Relaxed structures: P63/mmc NiSb(10-10) on P63/mmc Lu(0001)

6 cells of NiSb(10-10) on 11 of Lu(0001), with [2-423] along [5-4-10]; the film is strained by +0.0% and −2.6% in the plane and +1.4% along its normal. The learned potential PET-MAD placed the film on the substrate, for up to three pairs of terminations. DFT then relaxed up to 6 Å on each side of the interface, with the rest of the substrate held and the rest of the film rigid, and the same atoms of each slab alone.

The interface (55 Lu, 48 Ni and 48 Sb atoms), relaxed in r2SCAN+rVV10:
151
Lattice="-1.7499 9.0928 0 -12.2494 -3.0309 0 0 0 38.4" pbc="T T F"
Lu -10.502 -2.031 6.712
Lu -12.252 1 6.712
Lu -8.753 1 6.712
Lu -5.253 1 6.712
Lu -1.753 1 6.712
Lu -10.502 4.031 6.712
Lu -7.003 4.031 6.712
Lu -3.503 4.031 6.712
Lu -8.753 7.062 6.712
Lu -5.253 7.061 6.712
Lu -1.753 7.061 6.712
Lu -12.252 -1.01 9.337
Lu -8.752 -1.01 9.337
Lu -5.252 -1.01 9.337
Lu -10.502 2.021 9.337
Lu -7.002 2.021 9.337
Lu -3.502 2.021 9.337
Lu -12.252 5.052 9.337
Lu -8.752 5.052 9.337
Lu -5.252 5.052 9.337
Lu -1.752 5.052 9.337
Lu -3.502 8.083 9.337
Lu -10.499 -2.021 12.051
Lu -12.249 1.01 12.051
Lu -8.75 1.01 12.051
Lu -5.25 1.01 12.051
Lu -1.75 1.01 12.051
Lu -10.499 4.041 12.051
Lu -7 4.041 12.051
Lu -3.5 4.041 12.051
Lu -8.75 7.072 12.051
Lu -5.25 7.072 12.051
Lu -1.75 7.072 12.051
Lu -3.562 1.777 14.639
Lu -1.808 4.931 14.57
Lu -12.246 5.151 14.574
Lu -8.698 -0.877 14.691
Lu -6.951 2.119 14.73
Lu -5.072 5.02 14.71
Lu -10.775 2.143 14.826
Lu -12.368 -0.917 14.903
Lu -8.94 5.064 14.867
Lu -3.369 8.033 14.874
Lu -5.234 -1.228 15.131
Lu -13.439 3.626 17.123
Lu -10.406 -1.993 17.151
Lu -8.886 1.456 17.178
Lu -3.215 3.446 17.241
Lu -6.866 4.728 17.275
Lu -7.398 -1.76 17.849
Lu -5.854 1.289 17.872
Lu -1.158 0.556 18.002
Lu -4.214 6.563 17.96
Lu -11.973 0.766 18.182
Lu -10.372 4.225 18.204
Sb -6.684 7.049 19.244
Sb -9.497 -0.277 19.392
Sb -3.502 1.396 19.433
Sb -7.893 3.163 19.392
Sb -2.105 4.981 19.414
Sb -12.816 5.38 19.392
Ni -9.998 2.058 20.247
Ni -8.516 5.555 20.172
Ni -11.532 -1.417 20.286
Ni -1.543 2.661 20.284
Ni -12.289 3.075 20.267
Ni -6.166 4.682 20.349
Ni -10.789 6.535 20.264
Ni -7.613 0.955 20.405
Ni -2.498 7.232 20.368
Ni -4.747 8.214 20.372
Ni -5.352 0.072 20.501
Ni -3.943 3.66 20.454
Sb -7.223 -1.286 21.544
Sb -1.12 0.38 21.539
Sb -11.889 0.84 21.509
Sb -10.397 4.314 21.491
Sb -5.778 2.349 21.584
Sb -4.351 5.941 21.559
Sb -10.287 -1.971 22.558
Sb -8.847 1.558 22.601
Sb -2.703 3.104 22.619
Sb -13.486 3.605 22.579
Sb -7.388 5.121 22.572
Sb -4.16 -0.443 22.676
Ni -8.413 -0.702 23.794
Ni -10.733 0.296 23.768
Ni -2.269 0.831 23.801
Ni -13.063 1.334 23.779
Ni -4.593 1.832 23.826
Ni -6.958 2.852 23.797
Ni -9.27 3.847 23.769
Ni -11.601 4.864 23.758
Ni -3.138 5.373 23.781
Ni -13.925 5.865 23.785
Ni -5.497 6.373 23.817
Ni -7.818 7.366 23.805
Sb -12.627 -0.949 24.956
Sb -6.502 0.566 24.956
Sb -11.168 2.587 24.956
Sb -5.044 4.102 24.956
Sb -9.71 6.123 24.956
Sb -3.585 7.638 24.956
Sb -9.565 -0.193 26.055
Sb -3.44 1.323 26.055
Sb -8.106 3.343 26.055
Sb -1.982 4.859 26.055
Sb -12.773 5.364 26.055
Sb -6.648 6.879 26.055
Ni -11.454 -1.459 27.213
Ni -5.329 0.057 27.213
Ni -7.675 1.074 27.214
Ni -9.996 2.077 27.213
Ni -1.551 2.589 27.214
Ni -12.342 3.094 27.214
Ni -3.871 3.593 27.213
Ni -6.217 4.61 27.214
Ni -8.537 5.613 27.213
Ni -10.884 6.63 27.214
Ni -2.413 7.129 27.213
Ni -4.759 8.146 27.214
Sb -7.229 -1.202 28.329
Sb -1.105 0.314 28.329
Sb -11.896 0.819 28.329
Sb -5.771 2.334 28.329
Sb -10.437 4.355 28.329
Sb -4.313 5.87 28.329
Sb -10.294 -1.961 29.554
Sb -4.17 -0.445 29.554
Sb -8.836 1.575 29.554
Sb -2.711 3.091 29.554
Sb -13.503 3.596 29.554
Sb -7.378 5.112 29.554
Ni -8.368 -0.703 30.532
Ni -10.764 0.316 30.532
Ni -2.243 0.813 30.532
Ni -13.034 1.318 30.532
Ni -4.64 1.832 30.532
Ni -6.91 2.833 30.532
Ni -9.306 3.852 30.532
Ni -11.576 4.854 30.532
Ni -3.181 5.368 30.532
Ni -5.452 6.37 30.532
Ni -7.848 7.388 30.532
Ni -1.723 8.904 30.532
Sb -12.628 -0.95 31.748
Sb -6.503 0.565 31.748
Sb -11.17 2.586 31.748
Sb -5.045 4.102 31.748
Sb -9.711 6.122 31.748
Sb -3.587 7.638 31.748

The strained slab of P63/mmc NiSb(10-10) alone (48 Ni and 48 Sb atoms), relaxed in r2SCAN+rVV10:
96
Lattice="-1.7499 9.0928 0 -12.2494 -3.0309 0 0 0 25.6" pbc="T T F"
Sb -9.583 -0.204 6.58
Sb -3.459 1.311 6.58
Sb -8.125 3.331 6.58
Sb -2.001 4.847 6.58
Sb -12.791 5.352 6.58
Sb -6.667 6.868 6.58
Ni -11.446 -1.476 7.771
Ni -5.321 0.039 7.771
Ni -7.721 1.067 7.771
Ni -9.988 2.06 7.771
Ni -1.596 2.583 7.771
Ni -12.387 3.088 7.771
Ni -3.863 3.575 7.771
Ni -6.262 4.604 7.771
Ni -8.53 5.596 7.771
Ni -10.928 6.624 7.771
Ni -2.405 7.112 7.771
Ni -4.804 8.14 7.771
Sb -7.25 -1.215 8.752
Sb -1.125 0.301 8.751
Sb -11.916 0.806 8.751
Sb -5.792 2.321 8.752
Sb -10.458 4.342 8.752
Sb -4.333 5.857 8.751
Sb -10.312 -1.972 9.978
Sb -4.188 -0.456 9.978
Sb -8.854 1.564 9.978
Sb -2.729 3.08 9.978
Sb -13.521 3.585 9.978
Sb -7.396 5.1 9.978
Ni -8.411 -0.709 11.095
Ni -10.756 0.301 11.093
Ni -2.286 0.807 11.094
Ni -13.077 1.312 11.094
Ni -4.631 1.817 11.094
Ni -6.953 2.827 11.094
Ni -9.297 3.837 11.094
Ni -11.619 4.848 11.094
Ni -3.173 5.353 11.093
Ni -5.495 6.364 11.094
Ni -7.839 7.374 11.093
Ni -1.714 8.889 11.094
Sb -12.646 -0.961 12.247
Sb -6.521 0.554 12.247
Sb -11.187 2.575 12.247
Sb -5.063 4.09 12.247
Sb -9.729 6.111 12.247
Sb -3.604 7.627 12.247
Sb -9.584 -0.205 13.346
Sb -3.459 1.311 13.346
Sb -8.125 3.332 13.346
Sb -2.001 4.847 13.346
Sb -12.792 5.352 13.346
Sb -6.667 6.868 13.346
Ni -11.473 -1.47 14.504
Ni -5.348 0.045 14.504
Ni -7.694 1.062 14.505
Ni -10.015 2.066 14.504
Ni -1.57 2.577 14.505
Ni -12.361 3.083 14.505
Ni -3.89 3.581 14.504
Ni -6.236 4.598 14.505
Ni -8.556 5.602 14.504
Ni -10.903 6.619 14.505
Ni -2.432 7.117 14.504
Ni -4.778 8.134 14.505
Sb -7.248 -1.214 15.62
Sb -1.123 0.302 15.62
Sb -11.915 0.807 15.62
Sb -5.79 2.322 15.62
Sb -10.456 4.343 15.62
Sb -4.332 5.859 15.62
Sb -10.313 -1.972 16.845
Sb -4.189 -0.457 16.845
Sb -8.855 1.564 16.845
Sb -2.731 3.079 16.845
Sb -7.397 5.1 16.845
Sb -1.272 6.615 16.845
Ni -8.387 -0.714 17.823
Ni -10.783 0.305 17.823
Ni -2.262 0.801 17.823
Ni -13.053 1.306 17.823
Ni -4.659 1.82 17.823
Ni -6.929 2.822 17.823
Ni -9.325 3.841 17.823
Ni -11.595 4.842 17.823
Ni -3.2 5.356 17.823
Ni -5.471 6.358 17.823
Ni -7.867 7.377 17.823
Ni -1.742 8.892 17.823
Sb -6.522 0.554 19.039
Sb -0.398 2.069 19.039
Sb -11.189 2.574 19.039
Sb -5.064 4.09 19.039
Sb -9.73 6.11 19.039
Sb -3.606 7.626 19.039
